Relaxed structures from a DFT study of interstitial H in amorphous InGaZnO4 of low density (5.24 g/cm³)

They can include metastable forms and reference structures, such as a clean host or a free molecule. Learned potentials proposed many of the starting structures, and made any amorphous part.

A periodic cell (Ga24HIn24O96Zn24, charge +1), relaxed in HSE06:
169
Lattice="13.4327 0 0 0 13.4327 0 0 0 13.4327" pbc="T T T"
O 3.053 0.304 0.099
O 3.715 6.314 0.136
O 1.799 2.873 0.355
Zn 7.192 12.413 0.447
Zn 7.167 3.852 0.48
Ga 3.485 2.055 0.57
In 5.642 7.025 0.701
O 9.883 8.349 0.934
In 1.464 9.979 0.883
O 13.173 5.095 0.95
In 9.668 6.351 1.042
O 12.779 9.617 0.965
Ga 8.421 9.379 1.268
In 4.194 12.626 1.437
O 3.267 10.695 1.513
Ga 1.023 3.949 1.644
O 8.399 4.982 1.594
In 13.036 7.22 1.629
O 7.181 8.068 1.673
Zn 2.919 6.617 1.873
O 4.295 1.37 2.047
O 7.021 2.755 2.079
O 6.468 13.063 2.124
O 1.486 7.908 2.188
Zn 11.729 4.177 2.513
O 11.219 6.08 2.541
Ga 6.015 1.414 2.649
O 13.236 3 2.646
O 2.212 4.934 2.586
O 4.666 7.367 2.676
Ga 12.479 10.127 2.715
O 8.441 10.51 2.677
O 5.61 10.285 2.891
O 0.816 10.648 3.017
O 10.239 3.17 3.092
Ga 6.088 8.533 3.076
In 8.252 3.898 3.332
Ga 3.822 10.519 3.266
O 12.361 8.334 3.365
O 3.51 12.372 3.501
O 11.248 11.089 3.587
In 6.97 11.698 3.627
Zn 1.336 8.87 3.865
O 0.081 0.156 3.997
Ga 10.993 7.247 4.016
Zn 1.494 12.248 4.018
O 9.316 7.947 4.054
Ga 0.113 1.984 4.167
O 5.98 1.132 4.445
Zn 2.112 4.55 4.442
In 9.6 10.057 4.388
O 7.128 5.181 4.467
O 3.302 9.275 4.48
Ga 10.375 2.188 4.617
Zn 11.932 12.628 4.585
O 1.696 2.683 4.721
O 6.309 8.136 4.832
O 10.398 0.38 5.004
O 8.59 2.61 5.044
Zn 7.845 6.905 4.992
Zn 4.431 13.287 4.987
In 4.353 7.497 5.071
O 8.391 11.578 5.187
O 12.084 2.593 5.272
O 4.04 5.444 5.287
O 5.71 11.868 5.33
Zn 5.754 4.58 5.585
Ga 7.113 1.791 5.728
O 11.439 6.77 5.724
O 0.894 8.829 5.684
O 2.068 11.705 5.824
O 1.274 5.606 5.856
In 13.404 7.139 6.193
O 10.285 9.554 6.287
Zn 2.072 1.913 6.425
O 12.346 11.816 6.376
O 3.75 0.752 6.522
Ga 7.108 11.997 6.464
Ga 9.611 0.248 6.639
O 5.996 2.959 6.63
In 2.574 9.821 6.578
O 7.752 0.369 6.734
O 8.389 6.741 6.804
Zn 10.072 7.699 6.925
O 0.505 1.002 7.048
O 3.562 7.996 6.983
In 2.948 5.312 7.126
Ga 11.05 10.885 7.227
In 0.697 12.337 7.201
In 12.356 2.276 7.326
O 3.097 3.292 7.391
O 10.176 1.836 7.519
Ga 4.551 2.2 7.479
O 10.07 12.358 7.846
O 4.934 5.73 8.132
O 7.135 11.317 8.094
Zn 3.646 13.009 8.139
O 12.907 7.596 8.213
O 1.12 10.197 8.226
O 3.951 11.029 8.17
O 12.834 3.952 8.496
In 7.497 7.161 8.552
O 2.028 6.074 8.778
O 11.492 10.037 8.82
H 5.033 5.087 8.87
O 9.503 7.938 8.92
O 1.804 12.748 8.928
O 4.456 1.201 9.004
In 4.085 7.542 9.015
O 5.99 8.408 9.001
Ga 13.172 9.26 8.976
Zn 5.695 10.346 8.961
Ga 9.277 2.091 9.105
Zn 8.457 12.107 9.146
In 13.386 5.855 9.186
O 12.273 1.511 9.364
O 7.573 2.416 9.579
Zn 11.061 13.312 9.603
In 2.531 10.799 9.735
Zn 0.44 0.421 9.792
O 9.207 0.355 9.941
Ga 10.114 9.377 9.903
O 8.094 5.779 10.049
Ga 12.039 3.294 10.073
O 12.568 12.397 10.201
Zn 7.18 4.136 10.343
O 11.662 5.421 10.344
O 3.276 8.977 10.332
O 10.231 3.086 10.356
O 5.28 4.099 10.383
O 9.148 10.834 10.424
Zn 2.384 5.276 10.523
In 9.934 6.498 10.613
O 5.99 11.113 10.744
In 4.419 2.259 10.762
O 0.011 9.464 10.784
O 3.856 6.511 10.942
O 2.544 3.414 10.976
O 0.72 6.115 11.182
O 3.229 12.132 11.219
In 7.703 1.122 11.356
O 10.452 8.346 11.364
O 5.682 0.687 11.46
O 1.151 0.921 11.529
Ga 5.025 12.421 11.552
O 12.97 3.394 11.702
In 12.7 11.18 11.788
Zn 0.569 7.952 11.862
Ga 1.209 2.683 11.999
Zn 9.559 3.778 12.028
Ga 3.564 8.052 12.026
In 4.619 4.943 12.219
Ga 9.211 11.365 12.183
O 7.926 2.955 12.33
Ga 1.981 12.937 12.328
In 12.51 5.383 12.37
Zn 6.138 10.068 12.359
O 8.448 13.008 12.582
O 10.289 5.408 12.661
O 5.202 8.512 12.738
O 10.898 10.923 12.705
O 4.564 2.931 12.855
O 2.043 8.611 12.864
O 0.901 11.615 12.945
O 6.405 5.43 13.112
O 12.488 7.366 13.075
Zn 11.233 8.956 13.095
O 7.939 10.429 13.246
O 5.406 11.883 13.3

A periodic cell (Ga24HIn24O96Zn24, charge +1), relaxed in r2SCAN:
169
Lattice="13.4327 0 0 0 13.4327 0 0 0 13.4327" pbc="T T T"
O 3.017 0.193 0.218
O 3.864 6.148 0.252
Zn 7.198 12.51 0.336
O 1.702 2.765 0.393
Ga 3.402 1.977 0.64
Zn 7.402 3.924 0.552
H 3.944 10.107 0.739
In 5.723 6.99 0.78
In 9.673 6.323 0.932
O 9.857 8.355 0.89
In 1.403 9.887 0.851
O 13.143 5.073 0.957
O 12.738 9.51 1.056
O 3.302 10.629 1.247
Ga 8.449 9.436 1.251
In 4.255 12.534 1.542
Ga 0.988 3.923 1.648
In 13.044 7.212 1.642
O 7.049 8.321 1.689
O 8.262 5.252 1.81
Zn 2.933 6.578 1.867
O 6.521 13.209 2.037
O 4.261 1.372 2.142
O 7.035 2.913 2.173
O 1.541 7.911 2.181
O 11.208 6.112 2.487
Ga 6.016 1.546 2.602
Zn 11.709 4.207 2.559
O 2.191 4.907 2.589
O 8.528 10.652 2.603
O 13.208 3.018 2.717
O 4.626 7.433 2.75
Ga 12.538 10.059 2.826
Ga 5.905 8.786 3.044
O 0.893 10.621 2.986
O 5.505 10.587 2.965
O 10.18 3.329 3.231
In 8.171 4.081 3.518
O 12.411 8.281 3.469
In 7.098 11.886 3.508
O 11.305 11.085 3.634
O 3.468 12.466 3.55
Zn 1.653 8.94 3.829
O 0.101 0.136 4.049
Ga 10.938 7.252 3.974
O 9.293 8.026 3.953
Zn 1.477 12.203 4.039
Ga 0.118 1.973 4.21
Ga 4.255 10.962 4.345
O 6.009 1.17 4.412
Zn 2.146 4.486 4.433
In 9.592 10.094 4.367
Zn 11.913 12.67 4.604
Ga 10.326 2.229 4.679
O 7.003 5.314 4.682
O 3.525 9.343 4.701
O 1.728 2.624 4.777
O 6.319 8.358 4.782
Zn 4.327 0.272 4.868
O 10.307 0.371 4.941
Zn 7.816 7.069 4.919
O 8.542 2.675 5.138
In 4.497 7.375 5.06
O 8.252 11.553 5.182
O 12.077 2.516 5.316
O 5.516 11.967 5.311
O 4.07 5.363 5.36
O 1.071 8.7 5.607
O 11.369 6.765 5.694
Ga 7.06 1.839 5.779
O 1.165 5.496 5.826
O 2.175 11.576 5.799
In 13.353 7.123 6.054
Zn 5.962 4.852 6.217
O 10.298 9.605 6.26
O 12.378 11.851 6.376
Ga 6.973 11.99 6.456
Ga 9.545 0.214 6.601
O 3.702 0.769 6.57
Zn 2.018 1.967 6.554
O 7.671 0.332 6.693
O 8.432 6.854 6.702
In 2.625 9.635 6.719
O 5.99 2.924 6.796
Zn 10.083 7.763 6.911
O 3.641 7.729 7.043
In 2.849 5.345 7.058
O 0.533 0.95 7.186
Ga 11.078 10.92 7.227
In 0.779 12.263 7.185
O 10.13 1.809 7.44
In 12.336 2.216 7.378
O 3.078 3.329 7.49
Ga 4.503 2.191 7.593
O 9.998 12.329 7.81
O 5.85 5.638 8.057
O 7.002 11.335 8.094
O 13.025 7.506 8.156
O 1.119 10.14 8.18
O 3.923 10.922 8.181
Zn 3.644 12.925 8.156
O 12.901 3.893 8.52
In 7.49 7.034 8.489
O 11.53 9.98 8.767
O 2.246 5.999 8.88
O 9.488 7.951 8.902
Ga 13.19 9.168 8.932
Ga 9.185 2.163 8.993
Zn 5.654 10.252 9.014
O 1.807 12.654 8.982
O 4.402 1.097 9.057
In 4.247 7.322 9.069
O 6.051 8.364 9.107
Zn 8.353 12.144 9.119
In 0.093 5.78 9.189
Zn 6.629 4.294 9.332
O 12.202 1.502 9.416
O 7.498 2.564 9.511
Zn 10.956 13.358 9.634
Zn 0.398 0.378 9.765
In 2.486 10.701 9.804
O 9.092 0.424 9.85
Ga 10.105 9.418 9.85
Ga 11.955 3.325 10.081
O 8.196 5.601 10.056
O 12.477 12.364 10.083
O 10.128 3.21 10.169
O 11.733 5.443 10.304
O 3.352 8.889 10.302
O 5.118 3.963 10.437
O 9.178 10.903 10.359
Zn 2.512 5.122 10.629
In 10.01 6.568 10.552
O 0.176 9.446 10.716
O 6.015 11.055 10.764
In 4.3 2.134 10.856
O 2.417 3.243 10.967
O 3.969 6.436 11.027
O 0.799 6.01 11.209
O 10.593 8.426 11.294
O 3.244 12.05 11.278
In 7.685 1.25 11.351
Zn 8.881 4.174 11.395
O 5.689 0.632 11.507
O 1.074 0.789 11.569
Ga 5.045 12.358 11.586
O 12.873 3.335 11.731
In 12.686 11.142 11.668
Zn 0.588 7.862 11.816
Ga 1.089 2.572 12.027
Ga 3.599 8.027 11.995
Ga 9.241 11.391 12.141
In 4.821 4.843 12.295
In 12.441 5.335 12.364
Zn 6.208 9.994 12.357
Ga 1.978 12.85 12.386
O 8.039 2.904 12.498
O 10.155 5.466 12.518
O 8.474 13.037 12.502
O 10.924 10.931 12.69
O 4.494 2.839 12.928
O 2.056 8.488 12.863
O 5.1 8.595 12.921
O 0.86 11.504 12.91
O 12.502 7.343 13.047
O 6.6 5.49 13.104
Zn 11.25 8.96 13.099
O 7.977 10.429 13.181
O 5.439 11.821 13.35

A periodic cell (Ga24HIn24O96Zn24, charge +1), relaxed in HSE06:
169
Lattice="13.4327 0 0 0 13.4327 0 0 0 13.4327" pbc="T T T"
O 2.994 0.194 0.228
O 3.846 6.125 0.272
Zn 7.198 12.518 0.347
O 1.708 2.765 0.383
Zn 7.404 3.91 0.549
Ga 3.406 1.971 0.629
H 3.94 10.121 0.749
In 5.683 7 0.771
In 1.406 9.883 0.845
O 13.122 5.049 0.93
In 9.7 6.304 0.927
O 9.844 8.326 0.88
O 12.75 9.513 1.032
Ga 8.441 9.408 1.237
O 3.295 10.643 1.245
In 4.238 12.549 1.536
Ga 0.957 3.901 1.619
In 13.058 7.187 1.634
O 7.046 8.29 1.672
O 8.336 5.188 1.785
Zn 2.942 6.552 1.908
O 4.28 1.345 2.112
O 6.546 13.197 2.064
O 7.016 2.907 2.176
O 1.535 7.895 2.173
Zn 11.678 4.17 2.527
O 11.225 6.092 2.491
Ga 6.021 1.529 2.614
O 2.111 4.906 2.601
O 8.543 10.609 2.595
O 13.195 3.001 2.708
O 4.629 7.425 2.757
Ga 12.539 10.042 2.798
O 5.532 10.55 2.947
Ga 5.92 8.745 3.039
O 0.89 10.603 2.972
O 10.17 3.264 3.197
O 12.42 8.266 3.433
In 8.185 4.047 3.497
In 7.121 11.838 3.482
O 3.478 12.444 3.548
O 11.304 11.046 3.621
Zn 1.648 8.932 3.82
O 0.071 0.098 4.005
Ga 10.966 7.237 3.97
O 9.326 8.009 3.968
Zn 1.474 12.182 4.028
Ga 0.068 1.92 4.186
Ga 4.294 10.944 4.304
O 5.988 1.192 4.42
Zn 1.859 4.461 4.407
In 9.601 10.068 4.363
Zn 11.896 12.63 4.599
Ga 10.314 2.192 4.657
O 7.101 5.28 4.702
O 3.524 9.364 4.707
O 1.655 2.597 4.766
O 6.344 8.359 4.777
Zn 4.348 0.239 4.878
Zn 7.838 7.055 4.931
O 10.306 0.346 4.953
O 8.547 2.643 5.123
In 4.519 7.457 5.147
O 8.248 11.516 5.156
O 12.052 2.497 5.304
O 5.534 11.95 5.29
O 4.2 5.472 5.479
O 1.085 8.694 5.606
O 11.397 6.784 5.698
Ga 7.061 1.836 5.774
O 1.165 5.527 5.847
O 2.125 11.591 5.813
In 13.358 7.155 6.091
Zn 6.026 4.875 6.243
O 10.295 9.613 6.261
O 12.37 11.835 6.384
Ga 6.992 11.976 6.433
Zn 2.016 1.947 6.531
Ga 9.549 0.224 6.613
O 3.703 0.773 6.562
O 7.679 0.318 6.665
O 8.416 6.891 6.732
In 2.6 9.681 6.72
O 6.005 2.919 6.797
Zn 10.076 7.772 6.912
In 2.871 5.318 7.035
O 0.499 0.955 7.127
O 3.656 7.848 7.09
Ga 11.068 10.918 7.235
In 0.752 12.288 7.188
In 12.329 2.228 7.364
O 3.071 3.318 7.448
O 10.128 1.811 7.454
Ga 4.506 2.202 7.567
O 10.002 12.335 7.812
O 5.901 5.655 8.097
O 7.015 11.343 8.076
O 13.053 7.521 8.176
O 1.122 10.152 8.215
O 3.927 10.973 8.182
Zn 3.631 12.966 8.166
O 12.888 3.908 8.497
In 7.501 7.05 8.524
O 2.252 5.985 8.838
O 11.525 9.98 8.77
O 9.498 7.952 8.92
O 4.391 1.143 9.05
Ga 9.186 2.172 9.004
Ga 13.189 9.185 8.96
Zn 5.667 10.272 9.004
O 1.783 12.678 8.97
In 4.249 7.357 9.074
O 6.056 8.377 9.121
Zn 8.372 12.136 9.115
In 0.099 5.781 9.18
O 12.216 1.511 9.395
Zn 6.654 4.322 9.385
O 7.511 2.578 9.534
Zn 10.957 13.384 9.651
Zn 0.381 0.372 9.803
In 2.519 10.741 9.782
O 9.087 0.434 9.856
Ga 10.109 9.417 9.866
Ga 11.969 3.33 10.064
O 8.221 5.618 10.088
O 12.455 12.38 10.144
O 10.15 3.208 10.165
O 11.741 5.452 10.293
O 3.34 8.921 10.294
O 9.172 10.894 10.372
O 5.121 3.996 10.467
Zn 2.521 5.139 10.604
In 10.026 6.571 10.555
O 0.104 9.439 10.75
In 4.318 2.166 10.844
O 5.982 11.067 10.771
O 2.43 3.257 10.965
O 3.958 6.465 11.025
O 0.798 6.019 11.182
O 10.576 8.418 11.306
O 3.233 12.08 11.272
In 7.688 1.254 11.354
Zn 8.935 4.163 11.419
O 5.692 0.647 11.479
O 1.073 0.8 11.585
Ga 5.037 12.382 11.589
O 12.893 3.346 11.706
In 12.676 11.147 11.704
Zn 0.581 7.862 11.823
Ga 1.103 2.584 12.015
Ga 3.589 8.062 11.974
Ga 9.233 11.388 12.15
In 4.802 4.853 12.315
In 12.45 5.336 12.343
Zn 6.203 10.003 12.352
Ga 1.967 12.855 12.393
O 8.063 2.891 12.498
O 10.187 5.464 12.517
O 8.466 13.034 12.5
O 10.911 10.923 12.696
O 4.479 2.841 12.917
O 2.054 8.504 12.853
O 5.088 8.6 12.911
O 0.858 11.509 12.917
O 6.564 5.483 13.145
O 12.508 7.325 13.059
Zn 11.244 8.943 13.104
O 7.968 10.425 13.186
O 5.428 11.861 13.354

A periodic cell (Ga24HIn24O96Zn24, charge +1), relaxed in r2SCAN:
169
Lattice="13.4327 0 0 0 13.4327 0 0 0 13.4327" pbc="T T T"
O 3.129 0.344 0.052
Zn 6.564 3.434 0.208
H 3.998 5.015 0.232
O 1.8 2.888 0.407
O 4.019 5.968 0.42
Zn 7.234 12.473 0.452
Ga 3.503 2.093 0.625
In 6 6.66 0.943
O 9.921 8.356 0.936
In 1.512 9.926 0.882
O 13.181 5.155 0.966
O 12.814 9.59 0.995
In 9.526 6.342 1.057
Ga 8.509 9.448 1.309
O 3.264 10.729 1.536
In 4.224 12.657 1.468
In 13.03 7.27 1.61
O 7.127 8.29 1.636
Ga 1.003 3.986 1.677
Zn 2.983 6.657 1.94
O 7.899 5.648 1.976
O 4.236 1.377 2.133
O 6.858 2.895 2.066
O 6.498 13.175 2.137
O 1.531 7.93 2.188
O 11.159 6.125 2.494
Zn 11.679 4.241 2.557
O 2.191 4.978 2.623
Ga 5.964 1.492 2.726
O 13.17 3.058 2.661
O 4.721 7.36 2.716
Ga 12.508 10.148 2.747
O 8.469 10.637 2.684
O 5.562 10.445 2.895
Ga 6.037 8.693 3.031
O 10.086 3.371 3.118
O 0.843 10.661 3.06
In 8.043 4.066 3.334
Ga 3.768 10.596 3.32
O 12.396 8.342 3.39
O 3.458 12.44 3.537
O 11.274 11.132 3.6
In 6.977 11.796 3.656
Zn 1.356 8.864 3.885
O 0.048 0.206 4.017
Ga 10.965 7.293 3.982
O 9.314 8.05 3.978
Zn 1.451 12.29 4.053
Ga 0.05 2.037 4.186
In 9.598 10.132 4.412
O 5.887 1.222 4.529
Zn 2.131 4.552 4.466
O 3.325 9.288 4.504
Ga 10.264 2.312 4.62
O 6.969 5.271 4.606
Zn 11.892 12.698 4.596
O 1.66 2.697 4.734
O 6.331 8.282 4.792
Zn 7.837 6.992 4.855
O 10.344 0.47 4.963
O 8.469 2.702 5.039
In 4.425 7.465 5.023
Zn 4.36 13.317 5.052
O 12.013 2.665 5.268
O 4 5.438 5.342
O 8.382 11.641 5.253
O 5.683 11.931 5.358
O 11.412 6.8 5.695
O 0.921 8.817 5.704
Ga 7.05 1.848 5.802
O 2.074 11.729 5.839
O 1.165 5.525 5.908
Zn 5.875 4.871 6.06
In 13.369 7.141 6.189
O 10.312 9.602 6.299
Zn 2.028 1.918 6.433
O 12.345 11.874 6.375
Ga 7.065 12.046 6.516
Ga 9.595 0.277 6.619
O 3.686 0.734 6.621
O 8.469 6.81 6.644
In 2.611 9.831 6.588
O 7.738 0.413 6.767
O 5.99 2.945 6.889
Zn 10.097 7.75 6.908
O 3.569 7.924 6.962
O 0.474 1.028 7.101
In 2.87 5.32 7.096
In 0.703 12.351 7.241
In 12.333 2.329 7.345
Ga 11.085 10.919 7.256
O 3.04 3.307 7.418
O 10.168 1.893 7.482
Ga 4.444 2.167 7.602
O 10.071 12.391 7.846
O 5.87 5.613 7.883
O 1.128 10.203 8.205
O 3.926 11.013 8.23
O 7.057 11.392 8.167
In 7.416 7.094 8.338
O 13.091 7.52 8.274
Zn 3.641 13.004 8.284
O 12.899 3.975 8.561
Zn 6.505 3.936 8.736
O 11.536 9.98 8.813
O 2.366 6.038 8.93
O 9.511 7.879 8.876
In 4.067 7.548 8.978
O 5.968 8.393 9.011
Ga 13.222 9.218 8.982
Zn 5.676 10.33 9.044
O 1.769 12.758 9.007
O 4.395 1.207 9.149
Ga 9.277 2.189 9.073
Zn 8.467 12.14 9.134
In 0.176 5.806 9.299
O 12.214 1.562 9.414
O 7.555 2.514 9.457
Zn 11.034 13.344 9.619
Zn 0.391 0.457 9.823
In 2.464 10.783 9.8
O 9.191 0.433 9.893
Ga 10.101 9.337 9.857
Ga 11.998 3.361 10.121
O 7.883 5.954 10.149
O 5.232 4.037 10.202
O 12.537 12.383 10.151
O 10.157 3.254 10.326
O 11.727 5.504 10.388
O 3.309 8.968 10.362
O 9.19 10.843 10.368
In 9.882 6.48 10.599
Zn 2.764 5.171 10.745
O 0.214 9.474 10.773
O 5.973 10.981 10.86
In 4.444 2.306 10.967
O 2.538 3.297 11.042
O 4.171 6.546 10.96
In 6.065 5.648 11.175
O 3.257 12.11 11.249
In 7.701 1.12 11.293
O 0.943 6.03 11.258
O 10.45 8.338 11.342
O 5.692 0.652 11.529
O 1.029 0.873 11.62
Ga 5.06 12.361 11.618
O 12.943 3.407 11.751
In 12.731 11.164 11.754
Zn 0.76 7.913 11.851
Zn 9.291 3.849 12.011
Ga 3.783 8.127 12.002
Ga 1.165 2.651 12.056
Ga 9.233 11.338 12.149
Ga 2.004 12.936 12.344
In 12.518 5.412 12.389
Zn 6.195 9.962 12.519
O 8.453 12.972 12.517
O 7.997 2.679 12.569
O 10.188 5.413 12.685
O 10.931 10.893 12.682
O 5.417 8.26 12.81
O 2.249 8.457 12.944
O 0.956 11.551 12.921
O 4.707 3 13.044
O 6.794 5.315 13.018
O 12.596 7.422 12.995
Zn 11.249 8.93 13.06
O 8 10.435 13.254
O 5.452 11.831 13.375

A periodic cell (Ga24HIn24O96Zn24, charge +1), relaxed in HSE06:
169
Lattice="13.4327 0 0 0 13.4327 0 0 0 13.4327" pbc="T T T"
O 3.108 0.329 0.086
Zn 6.572 3.433 0.207
H 3.983 5.028 0.23
O 1.817 2.889 0.413
O 3.989 5.975 0.418
Zn 7.234 12.469 0.462
Ga 3.511 2.075 0.626
In 5.964 6.678 0.916
O 9.894 8.332 0.929
In 1.516 9.922 0.882
O 13.186 5.143 0.954
O 12.825 9.602 0.968
In 9.542 6.324 1.066
Ga 8.488 9.423 1.304
O 3.257 10.729 1.546
In 4.216 12.648 1.475
In 13.039 7.248 1.609
O 7.111 8.264 1.641
Ga 0.996 3.974 1.674
O 7.918 5.607 1.938
Zn 2.976 6.643 1.962
O 4.256 1.355 2.125
O 6.863 2.876 2.067
O 1.517 7.921 2.182
O 6.513 13.155 2.159
Zn 11.667 4.218 2.548
O 11.17 6.111 2.5
O 2.164 4.974 2.631
Ga 5.978 1.473 2.726
O 13.165 3.044 2.651
O 4.713 7.343 2.718
Ga 12.503 10.146 2.713
O 8.465 10.603 2.681
O 5.557 10.416 2.912
Ga 6.022 8.663 3.033
O 0.833 10.655 3.043
O 10.078 3.342 3.101
In 8.047 4.053 3.315
Ga 3.769 10.588 3.324
O 12.39 8.341 3.352
O 3.463 12.428 3.54
O 11.273 11.119 3.58
In 6.981 11.758 3.65
Zn 1.333 8.872 3.875
O 0.04 0.2 3.998
Ga 10.981 7.288 3.979
O 9.335 8.043 3.991
Zn 1.448 12.286 4.031
Ga 0.038 2.026 4.179
In 9.609 10.12 4.399
O 5.888 1.245 4.529
Zn 2.088 4.555 4.47
O 3.307 9.285 4.501
Ga 10.262 2.304 4.61
O 7.016 5.249 4.61
Zn 11.885 12.687 4.583
O 1.642 2.697 4.715
O 6.316 8.26 4.791
Zn 7.842 6.987 4.869
O 10.35 0.47 4.975
O 8.479 2.696 5.035
Zn 4.389 13.325 5.041
In 4.413 7.498 5.06
O 8.382 11.609 5.229
O 12.006 2.665 5.264
O 5.711 11.946 5.348
O 4.017 5.484 5.387
O 11.429 6.812 5.693
O 0.907 8.795 5.697
Ga 7.062 1.847 5.796
O 2.041 11.713 5.833
O 1.168 5.536 5.922
Zn 5.899 4.878 6.057
In 13.368 7.136 6.214
O 10.324 9.617 6.287
Zn 2.036 1.924 6.407
O 12.35 11.878 6.378
Ga 7.095 12.043 6.5
Ga 9.617 0.296 6.635
O 3.686 0.742 6.606
In 2.559 9.831 6.582
O 7.761 0.408 6.745
O 8.461 6.851 6.661
O 6.001 2.93 6.889
Zn 10.095 7.77 6.905
O 0.458 1.048 7.042
O 3.559 7.979 6.979
In 2.862 5.314 7.103
In 0.7 12.39 7.215
In 12.339 2.347 7.339
Ga 11.091 10.924 7.253
O 3.046 3.313 7.39
O 10.186 1.9 7.502
Ga 4.445 2.174 7.58
O 10.089 12.4 7.848
O 5.933 5.597 7.883
O 1.139 10.196 8.237
O 3.937 11.051 8.232
O 7.081 11.399 8.151
O 13.107 7.527 8.287
Zn 3.635 13.033 8.281
In 7.417 7.101 8.352
O 12.893 3.988 8.564
Zn 6.528 3.921 8.732
O 11.535 9.983 8.807
O 2.364 6.051 8.918
O 9.521 7.882 8.888
In 4.041 7.593 8.982
O 5.951 8.395 8.982
Ga 13.22 9.228 9.006
Zn 5.694 10.345 9.024
O 1.748 12.771 8.979
O 4.377 1.243 9.137
Ga 9.297 2.183 9.094
Zn 8.492 12.13 9.133
In 0.157 5.816 9.309
O 12.239 1.561 9.399
O 7.584 2.516 9.476
Zn 11.046 13.354 9.638
In 2.499 10.817 9.774
Zn 0.389 0.439 9.865
O 9.197 0.432 9.907
Ga 10.11 9.337 9.864
Ga 12.019 3.347 10.122
O 5.258 4.039 10.203
O 7.883 6.002 10.178
O 12.527 12.396 10.231
O 10.189 3.231 10.344
O 11.716 5.511 10.397
O 3.286 8.991 10.365
O 9.193 10.835 10.381
In 9.883 6.492 10.606
Zn 2.755 5.194 10.738
O 0.134 9.455 10.806
O 4.176 6.57 10.943
O 5.942 10.985 10.857
In 4.456 2.321 10.956
O 2.558 3.317 11.056
In 6.06 5.656 11.158
O 0.927 6.037 11.248
O 3.245 12.136 11.242
In 7.708 1.119 11.304
O 10.44 8.336 11.346
O 5.702 0.652 11.477
O 1.051 0.888 11.636
Ga 5.053 12.374 11.614
O 12.965 3.415 11.743
In 12.724 11.155 11.802
Zn 0.736 7.916 11.869
Zn 9.336 3.813 12.033
Ga 3.768 8.142 11.995
Ga 1.188 2.664 12.062
Ga 9.228 11.332 12.16
In 12.511 5.408 12.387
Ga 1.998 12.936 12.361
Zn 6.19 9.972 12.507
O 8.447 12.964 12.519
O 8.015 2.667 12.578
O 10.198 5.399 12.699
O 10.919 10.884 12.697
O 5.392 8.28 12.812
O 2.237 8.472 12.935
O 0.958 11.553 12.933
O 4.717 2.953 13.036
O 6.725 5.319 13.014
O 12.582 7.401 13.018
Zn 11.231 8.913 13.069
O 7.99 10.428 13.259
O 5.442 11.864 13.373
